Relaxed structures: In0.5625Ga0.4375As/In0.6875Ga0.3125As on InP(001)

Each layer is strained to the substrate's lattice, and an alloy is one quasirandom cell.

A superlattice of the two layers (As48Ga17In31), relaxed in r2SCAN:
96
Lattice="8.3226 0 0 0 8.3226 0 0 0 35.7822" pbc="T T T"
In 8.308 4.169 0.728
Ga 4.175 4.173 0.799
In 4.175 8.309 0.864
In 8.305 8.305 0.854
As 2.157 4.235 2.199
As 6.167 4.156 2.264
As 2.076 8.231 2.4
As 6.243 0.006 2.462
Ga 6.228 2.144 3.732
Ga 2.093 6.168 3.71
Ga 6.23 6.181 3.709
In 2.09 2.137 3.77
As 4.165 6.144 5.078
As 8.319 6.133 5.06
As 4.278 2.178 5.206
As 8.204 2.185 5.187
Ga 4.2 4.203 6.579
Ga 8.283 4.201 6.576
In 4.2 8.283 6.598
In 8.277 8.282 6.6
As 2.081 4.169 7.875
As 6.241 4.27 7.997
As 2.087 0.009 8.1
As 6.227 8.219 8.222
In 2.103 2.163 9.562
In 6.228 2.152 9.569
In 2.101 6.176 9.555
Ga 6.23 6.173 9.558
As 4.274 6.117 11.047
As 8.218 6.191 10.973
As 0.006 2.117 11.101
As 4.165 2.216 11.174
In 4.204 8.288 12.527
In 8.276 8.275 12.54
Ga 4.207 4.211 12.608
In 8.285 4.2 12.654
As 2.201 4.283 14.035
As 2.084 8.204 14.029
As 6.233 0.001 14.163
As 6.125 4.169 14.165
In 2.117 2.071 15.454
Ga 6.194 2.07 15.52
Ga 2.125 6.258 15.496
Ga 6.203 6.26 15.523
As 0.009 6.239 16.804
As 8.236 2.086 16.867
As 4.158 6.344 16.931
As 4.236 1.98 16.992
In 4.171 4.176 18.414
In 8.312 4.178 18.402
Ga 4.175 8.312 18.428
In 8.313 8.308 18.421
As 2.19 0.004 19.889
As 2.078 4.157 19.948
As 6.135 8.316 19.907
As 6.245 4.162 19.965
In 2.121 2.076 21.509
In 6.203 2.074 21.511
In 2.125 6.246 21.496
In 6.205 6.244 21.493
As 0.001 2.069 23.032
As 8.316 6.253 22.996
As 4.178 6.142 23.12
As 4.162 2.183 23.153
Ga 4.178 4.183 24.601
In 8.3 4.18 24.582
In 4.182 8.308 24.58
In 8.297 8.304 24.582
As 2.18 4.258 26.032
As 6.139 4.161 26.118
As 2.08 8.227 26.093
As 6.238 0.001 26.179
In 2.109 2.088 27.505
Ga 6.201 2.08 27.516
Ga 2.119 6.24 27.499
Ga 6.212 6.242 27.509
As 0.006 6.224 28.811
As 8.222 2.095 28.895
As 4.164 6.325 28.921
As 4.251 1.992 29.002
In 4.18 4.178 30.436
In 8.305 4.182 30.436
Ga 4.183 8.302 30.412
In 8.31 8.3 30.421
As 2.198 8.321 31.87
As 6.132 8.307 31.902
As 2.083 4.157 31.969
As 6.241 4.166 32.004
In 2.129 2.057 33.506
In 6.197 2.054 33.518
In 2.133 6.26 33.501
In 6.2 6.261 33.517
As 0.005 2.027 35.021
As 0.001 6.287 35
As 4.171 6.164 35.145
As 4.159 2.155 35.164
